Relaxed structures: amorphous SiO2/HfO2 with an oxide layer of 75% Ce and 25% Zr

Each slab has the added oxide between SiO2 below and HfO2 above. Learned potentials melted, quenched and relaxed it. DFT then relaxed only its middle, for up to 12 steps.

A slab (Ce6Hf24O112Si24Zr2), relaxed in r2SCAN:
168
Lattice="10.5 0 0 0 10.5 0 0 0 30" pbc="T T F"
O 6.724 8.22 5.331
O 9.567 7.525 5.353
O 1.742 6.793 5.808
O 4.538 7.1 5.852
Si 8.147 7.855 6.121
Si 0.199 6.823 6.331
Si 5.357 8.448 6.27
O 7.968 3.675 6.501
O 10.166 5.298 6.58
Si 3.17 6.574 6.581
O 4.016 9.436 6.612
O 6.979 1.038 6.793
O 5.403 3.307 6.781
O 3.407 5.007 6.832
O 8.493 9.266 6.903
O 7.877 6.436 6.965
Si 6.842 2.643 7.129
Si 8.683 5.002 7.187
O 6.141 8.973 7.627
Si 7.304 10.127 7.614
Si 4.506 4.257 7.748
O 0.11 7.643 7.733
O 3.148 7.397 7.985
Si 3.329 9.028 8.06
O 1.824 9.548 8.31
O 6.963 2.756 8.739
O 5.345 5.358 8.661
O 3.683 3.305 8.759
O 8.854 4.557 8.76
Si 0.592 8.653 8.897
O 7.638 0.006 9.141
O 9.391 1.949 9.386
O 4.172 9.455 9.376
O 10.077 9.801 9.38
Si 8.338 3.201 9.489
Si 9.041 0.404 9.83
O 0.988 7.857 10.231
Si 5.207 5.714 10.268
Si 3.615 3.196 10.391
O 4.333 7.08 10.536
Si 4.796 8.639 10.604
O 6.397 8.581 10.839
O 4.072 1.705 10.868
O 7.958 3.452 11.018
O 4.602 4.385 10.958
O 2.212 3.451 11.117
O 6.578 6.002 11.115
O 8.862 0.281 11.429
O 8.785 7.563 11.374
Si 7.248 7.423 11.621
O 6.326 0.967 11.781
O 4.309 9.646 11.838
Si 4.752 0.757 11.968
Ce 0.289 7.812 12.29
O 10.087 4.028 12.444
Si 7.744 0.7 12.514
Si 8.571 3.515 12.51
O 2.263 7.335 12.74
Zr 1.381 3.404 12.919
O 0.674 1.631 13.17
O 8.252 2.068 13.215
O 6.846 7.454 13.264
O 7.824 4.631 13.386
O 4.261 1.016 13.49
O 7.501 9.984 13.525
O 1.215 9.471 13.595
O 4.191 6.215 13.896
O 4.971 3.498 13.984
Zr 5.972 5.246 13.963
O 9.825 6.805 14.036
Ce 3.271 8.683 13.99
O 1.709 4.969 14.233
Si 6.838 8.759 14.35
Si 4.173 2.249 14.588
O 2.559 2.46 14.734
Hf 1.028 0.59 14.772
O 5.325 8.962 14.784
Si 2.944 5.796 14.852
O 9.603 0.038 15.305
Ce 9.112 5.475 15.346
O 9.835 3.426 15.567
O 6.813 5.6 15.591
O 7.797 8.582 15.649
O 2.731 10.231 15.625
O 2.683 7.207 15.672
O 4.877 1.823 15.998
O 3.425 4.935 16.157
Si 9.031 9.405 16.355
O 0.717 1.511 16.628
O 7.265 2.476 16.645
Hf 9.153 1.844 16.752
Ce 1.485 3.583 16.815
O 10.079 8.258 16.778
O 0.46 5.532 16.972
Si 5.793 2.486 17.214
Ce 3.431 0.008 17.63
Hf 3.324 6.507 17.638
O 8.659 10.431 17.591
O 2.996 2.204 17.689
O 5.406 3.928 17.941
O 8.404 5.705 17.87
O 2.599 8.338 18.113
Hf 9.947 6.896 18.229
O 5.165 6.738 18.251
O 9.48 2.857 18.387
O 5.367 1.565 18.503
O 2.679 4.841 18.545
Hf 6.742 5.377 18.869
O 5.095 9.561 18.927
O 8.81 8.148 19.227
O 1.88 10.448 19.231
Hf 3.861 3.119 19.299
O 0.817 6.719 19.685
O 1.784 2.983 19.769
Hf 1.981 8.462 20.085
Ce 8.839 9.979 20.089
O 3.304 6.838 20.2
Hf 5.151 7.837 20.156
O 7.457 1.304 20.257
Hf 8.945 2.94 20.274
O 7.258 4.025 20.276
O 6.637 6.625 20.326
Hf 5.603 0.466 20.374
Hf 1.786 5.041 20.448
O 3.81 1.494 20.529
O 10.189 1.352 20.622
Hf 1.659 1.235 20.705
O 3.62 4.238 20.95
O 10.443 4.207 20.936
O 0.289 9.24 20.942
O 6.724 9.31 20.904
O 3.647 9.252 20.989
O 1.803 0.191 22.566
O 5.315 0.192 22.563
O 8.809 0.198 22.563
O 1.812 5.44 22.558
O 5.307 5.443 22.561
O 8.807 5.445 22.558
O 1.809 2.911 22.754
O 5.308 2.913 22.751
O 8.808 2.918 22.758
O 1.806 8.163 22.755
O 5.308 8.165 22.76
O 8.807 8.168 22.754
Hf 0.06 4.029 23.041
Hf 3.558 4.029 23.041
Hf 7.057 4.031 23.041
Hf 0.057 9.283 23.047
Hf 3.557 9.277 23.046
Hf 7.058 9.283 23.048
Hf 1.807 1.444 24.149
Hf 5.309 1.446 24.145
Hf 8.808 1.445 24.15
Hf 1.807 6.691 24.144
Hf 5.307 6.692 24.147
Hf 8.807 6.695 24.143
O 0.055 0.149 24.524
O 3.56 0.148 24.515
O 7.062 0.15 24.523
O 0.06 5.399 24.512
O 3.558 5.396 24.516
O 7.057 5.399 24.515
O 0.059 2.592 24.573
O 3.559 2.59 24.571
O 7.056 2.594 24.57
O 0.056 7.84 24.571
O 3.554 7.839 24.574
O 7.058 7.841 24.573

A slab (Ce6Hf24O112Si24Zr2), relaxed in r2SCAN:
168
Lattice="10.5 0 0 0 10.5 0 0 0 30" pbc="T T F"
O 8.241 4.316 5.495
O 5.349 4.508 5.627
O 0.232 5.026 5.614
O 10.277 2.437 6.016
O 2.716 5.594 6.028
O 0.695 7.567 6.084
Si 9.689 3.949 6.2
Si 6.854 4.629 6.309
O 0.072 10.287 6.263
Si 1.188 6.043 6.431
O 2.595 9.152 6.443
O 8.18 1.117 6.457
Si 3.985 4.705 6.553
O 5.634 1.477 6.676
Si 9.772 1.103 6.814
O 3.477 3.138 6.791
O 6.851 6.189 6.819
Si 0.996 9.025 6.751
O 5.046 8.304 7.256
Si 7.044 1.832 7.371
Si 4.295 1.884 7.489
O 6.988 3.467 7.461
Si 3.743 9.258 7.592
O 3.729 0.395 7.806
O 9.613 4.097 7.827
O 4.532 5.652 7.803
Si 5.669 6.847 7.758
O 0.929 5.877 8.043
O 0.747 9.041 8.362
O 9.845 1.242 8.466
O 7.288 1.22 8.867
O 4.702 2.615 8.873
Si 10.188 5.199 8.866
O 3.22 8.6 8.986
O 8.946 6.193 9.15
O 6.398 7.083 9.184
Si 8.722 1.132 9.634
Si 1.734 8.681 9.645
Si 7.707 6.628 10.043
Si 3.915 2.725 10.308
O 0.281 4.696 10.266
O 3.023 1.383 10.379
O 0.955 7.528 10.434
O 2.805 3.907 10.476
O 8.685 10.275 10.469
O 8.873 2.388 10.641
O 8.263 7.94 10.784
O 4.644 9.803 10.848
O 1.954 9.716 10.982
O 7.236 5.647 11.249
Si 3.325 0.106 11.308
Si 1.38 4.061 11.263
Ce 6.692 9.528 11.364
O 4.949 2.727 11.559
O 0.703 2.669 11.761
Ce 10.206 8.442 11.953
Si 9.633 2.35 12.068
O 6.397 0.725 12.599
O 1.581 4.921 12.633
O 9.597 0.819 12.652
Si 7.331 6.431 12.693
O 6.481 7.819 12.685
O 3.748 0.73 12.817
Si 5.145 1.73 12.85
O 8.918 6.691 13.024
O 8.87 3.267 13.153
O 0.726 7.816 13.509
O 6.749 5.454 13.876
O 9.069 9.262 14.113
Si 9.6 0.293 14.184
O 5.442 2.502 14.233
Si 1.857 4.489 14.183
O 0.957 3.177 14.545
O 3.38 4.121 14.484
O 0.679 0.499 14.581
Ce 9.899 6.885 15.024
Ce 7.993 3.343 15.088
O 8.509 0.991 15.184
O 1.499 5.736 15.197
Si 6.312 6.144 15.333
O 4.834 6.764 15.324
Si 1.159 1.823 15.425
O 9.193 4.803 15.619
O 7.55 7.195 15.627
O 2.749 1.712 15.82
Zr 4.315 3.162 15.979
Ce 3.986 10.174 16.002
O 2.748 8.609 16.058
O 6.291 4.719 16.218
Zr 3.095 6.596 16.373
Ce 7.902 9.441 16.365
O 9.917 8.411 16.541
O 5.798 9.002 16.498
O 5.33 1.346 16.555
O 0.156 1.83 16.644
O 3.901 4.888 17.058
O 1.498 6.618 18.034
O 4.031 7.146 18.202
O 9.315 10.175 18.246
O 4.184 2.907 18.272
O 6.688 3.157 18.329
O 4.159 10.194 18.342
O 1.471 3.322 18.387
O 9.451 3.33 18.443
O 6.575 6.721 18.353
O 1.363 10.248 18.352
O 6.784 10.209 18.36
Hf 5.603 4.898 18.462
O 9.475 6.647 18.457
Hf 0.197 8.502 18.536
Hf 0.302 1.567 18.615
Hf 5.555 1.423 18.701
Hf 5.534 8.489 18.704
Hf 0.248 4.967 18.774
Hf 2.894 3.241 19.836
Hf 2.865 6.755 19.84
Hf 8.103 3.21 19.9
Hf 8.077 6.688 19.895
Hf 2.792 10.223 19.881
Hf 8.162 10.23 19.929
O 1.727 8.405 19.993
O 1.784 1.51 20.094
O 7.003 4.946 20.06
O 4.298 4.993 20.102
O 7.017 8.465 20.133
O 7.015 1.453 20.165
O 1.737 5.059 20.16
O 4.292 1.42 20.342
O 9.546 1.433 20.294
O 9.565 8.529 20.279
O 9.527 4.974 20.398
O 4.282 8.484 20.351
O 3.155 3.228 21.997
O 8.405 3.221 21.997
O 3.154 6.723 21.997
O 8.403 6.725 21.997
O 3.153 10.222 21.995
O 8.403 10.224 21.998
O 0.434 3.223 22.193
O 5.683 3.223 22.195
O 0.432 6.719 22.194
O 5.683 6.725 22.192
O 0.43 10.222 22.193
O 5.684 10.224 22.194
Hf 4.571 1.472 22.478
Hf 9.819 1.473 22.479
Hf 4.569 4.974 22.48
Hf 9.819 4.97 22.48
Hf 4.569 8.474 22.479
Hf 9.818 8.47 22.479
Hf 1.907 3.222 23.583
Hf 7.157 3.223 23.584
Hf 1.906 6.72 23.583
Hf 7.155 6.723 23.582
Hf 1.905 10.221 23.58
Hf 7.157 10.223 23.584
O 3.203 1.474 23.948
O 0.762 1.473 24.006
O 6.011 1.472 24.009
O 8.454 1.476 23.955
O 0.76 4.971 24.01
O 3.203 4.976 23.955
O 6.01 4.974 24.007
O 8.45 4.974 23.952
O 0.762 8.471 24.003
O 3.204 8.473 23.954
O 6.012 8.475 24.006
O 8.454 8.473 23.955

A slab (Ce6Hf24O112Si24Zr2), relaxed in r2SCAN:
168
Lattice="10.5 0 0 0 10.5 0 0 0 30" pbc="T T F"
O 6.974 1.133 5.479
O 1.548 0.157 5.704
O 4.211 0.313 5.66
O 9.504 0.503 5.669
O 8.792 3.213 5.669
Si 8.408 1.641 6.068
O 10.424 8.464 6.197
Si 5.689 0.572 6.33
O 9.564 5.928 6.317
Si 2.854 0.858 6.376
Si 0.152 10.073 6.363
O 3.076 2.492 6.451
Si 8.686 4.574 6.614
O 7.142 5.053 6.596
O 6.045 9.573 6.824
Si 9.586 7.378 7.094
O 4.683 4.481 7.213
O 8.088 7.968 7.194
O 5.433 1.809 7.367
Si 4.251 2.934 7.512
O 8.391 1.663 7.703
Si 5.97 5.375 7.66
O 5.741 6.997 7.739
Si 6.633 8.383 7.737
O 2.651 0.529 7.986
O 0.504 2.255 8.041
O 0.215 10.229 7.998
O 9.149 4.119 8.108
Si 9.465 2.589 8.505
Si 1.196 0.878 8.62
O 10.138 7.206 8.628
O 3.826 2.789 9.052
O 6.43 4.784 9.096
O 6.766 9.087 9.179
O 3.644 5.236 9.977
O 9.253 2.352 10.078
O 1.245 0.931 10.204
Si 10.41 7.399 10.239
O 4.692 7.812 10.191
Si 3.797 3.624 10.391
Si 5.917 8.852 10.583
Si 6.379 4.499 10.693
O 0.313 8.976 10.669
Si 4.25 6.43 10.875
O 8.953 7.058 10.876
O 5.281 3.364 10.999
O 1.03 6.632 11.114
O 7.767 4.093 11.336
O 5.126 10.044 11.335
Si 1.094 10.263 11.27
Si 9.12 3.222 11.444
O 2.594 3.274 11.367
O 5.721 5.836 11.402
O 10.37 4.184 11.676
O 6.918 8.318 11.734
O 2.558 9.816 11.812
O 3.389 6.61 12.236
Si 8.212 7.455 12.253
Si 4.018 10.286 12.525
O 0.295 0.226 12.584
Ce 1.652 4.685 12.621
O 9.086 2.207 12.704
O 4.145 1.373 12.797
O 7.602 6.301 13.235
Ce 1.224 7.971 13.295
O 9.22 8.133 13.351
Si 10.208 1.41 13.552
O 4.442 4.037 13.676
Ce 5.171 6.522 13.813
O 0.987 2.42 13.941
O 0.656 6.114 13.89
O 3.977 9.361 13.852
Si 4.605 2.45 13.957
O 6.148 1.942 14.373
O 6.29 8.172 14.681
O 9.611 0.803 14.88
O 1.466 9.202 14.939
O 3.292 6.89 14.976
O 3.439 2.061 15.1
Hf 7.945 7.286 15.082
Si 1.943 2.617 15.314
O 1.96 4.253 15.404
O 6.301 5.834 15.467
Si 6.922 2.268 15.779
O 7.943 3.528 15.895
Hf 3.373 8.996 15.93
O 8.907 8.67 16.09
O 5.558 2.931 16.533
Ce 10.343 10.028 16.496
O 1.231 1.881 16.566
Zr 3.033 5.731 16.735
O 1.156 6.594 16.832
O 4.347 10.471 16.799
O 7.341 1.188 16.927
Ce 10.412 4.844 16.881
O 8.55 6.067 16.879
Hf 6.586 4.722 17.046
O 4.169 7.611 17.179
O 1.89 9.156 17.475
Hf 4.895 1.483 17.83
O 4.576 4.947 17.756
O 1.746 4.269 17.97
O 9.937 0.839 18.276
O 9.81 3.344 18.543
O 6.958 3.438 18.64
O 6.687 6.035 18.641
O 6.78 8.472 18.645
O 9.921 8.671 18.578
Hf 1.187 2.128 18.692
O 3.25 2.19 18.672
Hf 1.283 7.67 18.73
Hf 8.164 1.788 18.839
O 10.351 6.062 19.033
O 2.896 6.498 19.031
Hf 4.999 7.232 19.012
Hf 8.432 7.208 19.002
O 6.138 0.849 19.258
Ce 3.313 4.352 19.942
O 1.151 0.766 20.119
O 8.4 0.431 20.31
Hf 9.917 4.469 20.299
Zr 6.606 4.566 20.308
Hf 6.691 9.682 20.255
Hf 10.23 9.954 20.255
O 4.954 5.778 20.446
O 1.241 3.439 20.504
O 8.331 5.749 20.47
O 1.114 8.382 20.593
O 5.007 8.524 20.558
O 8.387 3.134 20.692
O 4.981 3.221 20.671
O 8.366 8.401 20.686
O 3.114 9.617 22.345
O 6.622 9.617 22.347
O 10.117 9.618 22.346
O 3.111 4.37 22.35
O 6.622 4.367 22.353
O 10.118 4.369 22.353
O 3.113 1.84 22.545
O 6.619 1.84 22.542
O 10.115 1.841 22.548
O 3.117 7.089 22.546
O 6.615 7.088 22.542
O 10.114 7.088 22.546
Hf 1.364 2.956 22.837
Hf 4.865 2.954 22.829
Hf 8.367 2.958 22.834
Hf 1.364 8.203 22.827
Hf 4.867 8.204 22.83
Hf 8.366 8.206 22.828
Hf 3.114 0.365 23.932
Hf 6.617 0.369 23.932
Hf 10.115 0.366 23.933
Hf 3.114 5.618 23.937
Hf 6.615 5.62 23.936
Hf 10.114 5.618 23.939
O 1.367 4.322 24.313
O 4.862 4.323 24.301
O 8.37 4.323 24.311
O 1.368 9.569 24.302
O 4.866 9.572 24.301
O 8.368 9.572 24.303
O 1.364 1.511 24.363
O 4.866 1.513 24.355
O 8.365 1.515 24.362
O 1.364 6.765 24.36
O 4.867 6.765 24.363
O 8.361 6.767 24.36

A slab (Ce6Hf24O112Si24Zr2), relaxed in r2SCAN:
168
Lattice="10.5 0 0 0 10.5 0 0 0 29" pbc="T T F"
O 3.003 5.303 5.113
O 2.218 7.992 5.147
O 0.328 6.162 5.346
O 0.389 10.054 5.383
O 3.007 0.001 5.676
O 3.948 2.685 5.667
Si 1.937 6.441 5.651
O 8.006 0.011 5.804
O 5.602 4.932 5.893
O 9.13 8.247 5.872
Si 1.809 9.397 5.909
Si 4.059 4.326 5.959
O 8.254 5.712 6.111
Si 9.542 6.713 6.224
Si 9.46 9.825 6.167
Si 3.913 1.186 6.386
O 5.473 0.71 6.542
Si 6.841 5.403 6.891
Si 6.946 0.243 7.048
O 2.064 6.485 7.277
O 3.537 4.511 7.44
O 1.465 8.93 7.472
O 6.519 6.773 7.714
O 9.767 10.467 7.657
O 3.166 1.264 7.831
O 10.076 6.903 7.751
O 7.048 4.171 7.946
O 6.835 9.361 7.918
O 7.665 1.368 7.999
Si 1.074 7.456 8.112
Si 9.141 1.09 8.674
Si 6.793 7.977 8.773
O 10.055 2.446 8.909
Si 3.851 4.181 9.011
O 2.402 7.602 9.325
Si 3.094 1.485 9.433
O 5.276 3.515 9.496
O 5.283 7.936 9.472
O 0.185 8.369 9.494
O 2.794 3.074 9.61
Si 6.772 4.127 9.556
O 3.924 5.583 9.732
Si 3.859 7.191 9.798
O 8.028 8.075 9.779
O 10.169 4.911 9.994
O 9.071 0.12 10.07
Si 9.617 3.468 10.137
Si 9.381 8.936 10.096
O 4.515 1.1 10.159
O 7.946 3.238 10.238
O 2.052 0.566 10.379
O 6.745 5.517 10.483
O 3.774 7.412 11.418
O 10.061 2.605 11.49
Si 4.89 0.859 11.695
O 9.506 8.811 11.77
O 5.425 9.835 11.776
Si 2.133 0.141 11.947
Si 7.19 6.139 11.918
O 8.81 6.198 11.967
O 0.904 6.928 11.995
Si 2.42 7.437 12.248
O 6.715 7.668 12.307
Si 9.884 7.32 12.39
Ce 9.37 0.974 12.464
O 5.816 1.874 12.531
O 2.28 9.078 12.525
O 3.49 0.819 12.605
O 0.958 0.616 12.925
Si 6.071 8.97 12.955
O 6.586 5.291 13.168
O 2.903 6.441 13.469
O 7.157 10.104 13.568
O 8.754 2.326 13.99
O 9.726 7.429 14.001
O 5.12 8.667 14.269
Ce 5.598 2.124 14.688
O 9.456 10.189 14.723
O 4.402 3.902 14.87
Zr 5.915 5.256 15.017
Ce 2.683 9.831 14.98
Si 7.891 10.175 15.039
O 1.7 7.913 15.167
Ce 2.37 5.718 15.286
O 6.98 3.662 15.562
O 4.078 1.013 15.786
Ce 9.229 3.281 15.755
Ce 10.117 8.272 15.84
O 7.547 8.807 15.816
O 7.329 0.901 15.942
O 0.399 5.697 16.121
O 4.358 6.392 16.124
O 0.405 2.274 16.237
O 7.051 6.402 16.232
Zr 5.615 8.233 16.289
O 1.09 10.05 16.424
O 3.802 9.194 16.718
Hf 0.358 0.869 17.786
O 2.347 4.577 17.783
O 5.949 9.812 17.767
O 9.199 10.006 17.799
Hf 4.144 0.603 17.862
O 5.742 1.887 17.925
O 9.013 2.069 17.854
O 9.161 4.698 17.877
O 9.379 7.266 17.9
O 2.336 1.543 18.035
O 5.713 4.729 17.971
O 2.201 7.086 17.958
O 5.67 7.268 18.148
Hf 7.496 0.656 18.18
Hf 0.523 5.779 18.21
Hf 7.462 5.892 18.218
Hf 3.991 5.822 18.315
O 0.699 9.639 19.233
Hf 2.284 3.105 19.396
Hf 9.337 8.619 19.413
O 3.909 9.64 19.376
Hf 5.713 3.256 19.461
Hf 9.201 3.302 19.486
Hf 2.253 8.419 19.475
O 0.532 4.337 19.613
Hf 5.776 8.655 19.552
O 3.943 4.358 19.733
O 7.469 4.409 19.717
O 7.542 9.709 19.705
O 0.403 1.853 19.773
O 4.048 1.85 19.878
O 7.483 1.867 19.898
O 0.481 7.123 19.913
O 3.962 7.098 19.946
O 7.551 7.169 19.85
O 2.244 3.003 21.57
O 5.741 3.003 21.567
O 9.242 3.005 21.567
O 2.244 8.25 21.554
O 5.747 8.254 21.553
O 9.251 8.251 21.551
O 5.745 5.724 21.746
O 2.245 0.475 21.758
O 5.744 0.477 21.762
O 9.247 0.477 21.755
O 2.247 5.721 21.753
O 9.246 5.723 21.751
Hf 0.495 1.591 22.049
Hf 0.497 6.838 22.034
Hf 3.996 6.84 22.032
Hf 7.496 6.841 22.032
Hf 3.994 1.592 22.054
Hf 7.496 1.592 22.051
Hf 5.745 4.259 23.147
Hf 9.244 4.257 23.149
Hf 2.245 9.499 23.142
Hf 5.746 9.501 23.143
Hf 9.247 9.5 23.139
Hf 2.246 4.256 23.152
O 0.491 2.958 23.524
O 3.997 2.961 23.527
O 7.493 2.963 23.523
O 0.495 8.202 23.51
O 3.999 8.207 23.505
O 7.498 8.208 23.505
O 0.495 0.144 23.571
O 3.992 0.148 23.577
O 7.498 0.149 23.572
O 0.496 5.401 23.567
O 3.997 5.405 23.568
O 7.492 5.407 23.566

A slab (Ce6Hf24O112Si24Zr2), relaxed in r2SCAN:
168
Lattice="10.5 0 0 0 10.5 0 0 0 29" pbc="T T F"
O 5.545 3.432 5.035
O 0.218 3.483 5.03
O 7.656 1.917 5.104
O 2.867 2.865 5.068
O 0.972 0.906 5.167
O 0.403 8.743 5.223
O 8.999 10.304 5.223
O 10.279 6.094 5.341
O 8.203 4.44 5.439
Si 1.363 2.436 5.557
Si 7.058 3.302 5.652
Si 0.024 10.211 5.745
Si 9.795 4.607 5.791
O 2.228 7.192 5.753
Si 4.264 2.882 5.914
Si 7.805 0.562 5.968
Si 0.621 7.326 5.964
O 6.435 10.212 5.964
O 4.045 9.175 6.214
O 4.459 1.349 6.443
Si 5.028 10.358 6.747
Si 3.308 7.849 6.762
O 4.31 6.599 7.052
O 1.403 2.57 7.178
O 6.815 3.069 7.222
O 4.238 3.925 7.172
O 10.083 4.404 7.402
O 0.079 10.281 7.382
O 8.265 0.832 7.513
O 0.199 7.421 7.548
O 2.075 5.135 7.583
Si 3.682 5.298 7.805
Si 1.043 3.939 7.978
O 2.537 8.238 8.151
O 5.268 10.115 8.326
Si 9.358 0.05 8.435
Si 1.136 7.786 8.821
Si 6.838 3.185 8.867
O 8.588 9.195 8.903
O 6.447 4.717 9.347
O 5.827 2.005 9.43
O 3.685 5.273 9.434
O 6.744 7.397 9.478
O 9.955 0.918 9.635
O 8.271 2.978 9.58
O 1.241 3.899 9.615
Si 5.47 0.438 9.709
O 1.355 6.503 9.789
O 0.538 8.904 9.818
Si 7.492 8.751 9.993
Si 2.223 5.211 10.162
Si 6.918 5.962 10.301
O 6.683 10.1 10.404
O 4.146 0.256 10.626
O 8.59 5.866 10.633
Ce 9.78 2.508 10.949
O 8.149 8.28 11.434
Si 0.691 8.948 11.459
O 2.428 5.044 11.711
O 6.203 6.148 11.733
O 2.296 9.003 11.661
Si 9.042 6.943 11.795
Si 3.665 9.835 11.899
O 0.062 7.485 11.954
O 10.426 10.134 12.227
O 4.813 8.774 12.268
O 8.898 2.122 12.631
O 2.945 2.835 12.971
O 3.39 0.327 13.131
Si 2.485 4.375 13.191
O 8.61 6.282 13.219
Ce 6.224 7.713 13.362
O 0.922 4.383 13.661
Si 3.834 1.739 13.768
O 7.511 9.207 13.846
O 5.427 1.969 13.85
Ce 9.077 0.224 13.975
O 3.531 5.13 14.139
Zr 9.813 5.19 14.479
O 0.181 1.487 14.979
O 4.839 7.398 15.245
O 3.48 1.71 15.378
O 10.434 6.743 15.42
O 1.98 9.595 15.532
O 7.75 1.129 15.646
O 8.929 4.056 15.745
Hf 5.766 1.53 15.828
O 5.255 10.137 15.768
O 9.532 9.629 15.897
Ce 4.616 5.282 16.012
Hf 0.6 8.313 16.317
Hf 3.849 8.936 16.286
Ce 1.523 1.244 16.387
O 6.045 3.554 16.403
O 3.039 4.035 16.719
O 2.42 7.398 16.935
O 7.101 5.944 17.005
Hf 8.434 0.348 17.395
Hf 7.842 3.945 17.403
O 2.857 10.314 17.79
O 6.32 1.234 17.899
O 10.416 0.19 18.09
Zr 8.23 7.105 18.146
O 10.226 7.959 18.069
O 4.618 8.4 18.114
O 8.852 2.232 18.192
O 7.707 9.121 18.204
O 9.199 5.278 18.377
O 4.367 5.499 18.361
O 1.209 2.799 18.452
Hf 2.906 3.852 18.643
O 3.742 1.955 18.768
Hf 3.084 7.201 18.848
Si 3 0.528 19.236
O 6.678 3.77 19.302
O 1.822 5.502 19.286
Hf 10.365 1.866 19.666
Hf 5.692 1.981 19.71
O 6.965 6.907 19.686
O 1.912 8.385 19.795
Ce 6.005 9.084 19.806
Hf 0.143 9.154 19.785
Hf 10.451 5.485 19.926
O 1.581 0.583 20.002
Hf 5.615 5.412 19.977
O 4.19 0.106 20.277
O 6.771 0.414 20.297
O 9.458 0.199 20.44
O 9.747 3.697 20.436
O 4.266 3.804 20.379
O 4.389 7.116 20.437
O 9.607 7.291 20.363
O 0.22 1.985 22.043
O 5.469 1.984 22.041
O 0.222 5.485 22.044
O 5.472 5.486 22.043
O 0.221 8.984 22.043
O 5.471 8.984 22.044
O 2.942 1.983 22.238
O 8.193 1.982 22.237
O 2.942 5.481 22.238
O 8.194 5.481 22.239
O 2.943 8.98 22.239
O 8.193 8.982 22.238
Hf 4.056 0.232 22.526
Hf 9.306 0.232 22.525
Hf 4.056 3.731 22.526
Hf 9.308 3.731 22.527
Hf 4.058 7.231 22.528
Hf 9.307 7.233 22.527
Hf 1.471 1.98 23.627
Hf 6.72 1.98 23.627
Hf 1.471 5.48 23.629
Hf 6.721 5.48 23.628
Hf 1.471 8.979 23.628
Hf 6.721 8.98 23.627
O 0.175 0.234 24
O 2.616 0.23 24.049
O 5.424 0.235 23.999
O 7.866 0.23 24.049
O 0.174 3.734 24.001
O 5.425 3.734 23.998
O 0.174 7.236 24.003
O 5.424 7.234 24.002
O 2.617 3.73 24.052
O 7.867 3.73 24.051
O 2.616 7.228 24.051
O 7.865 7.229 24.05
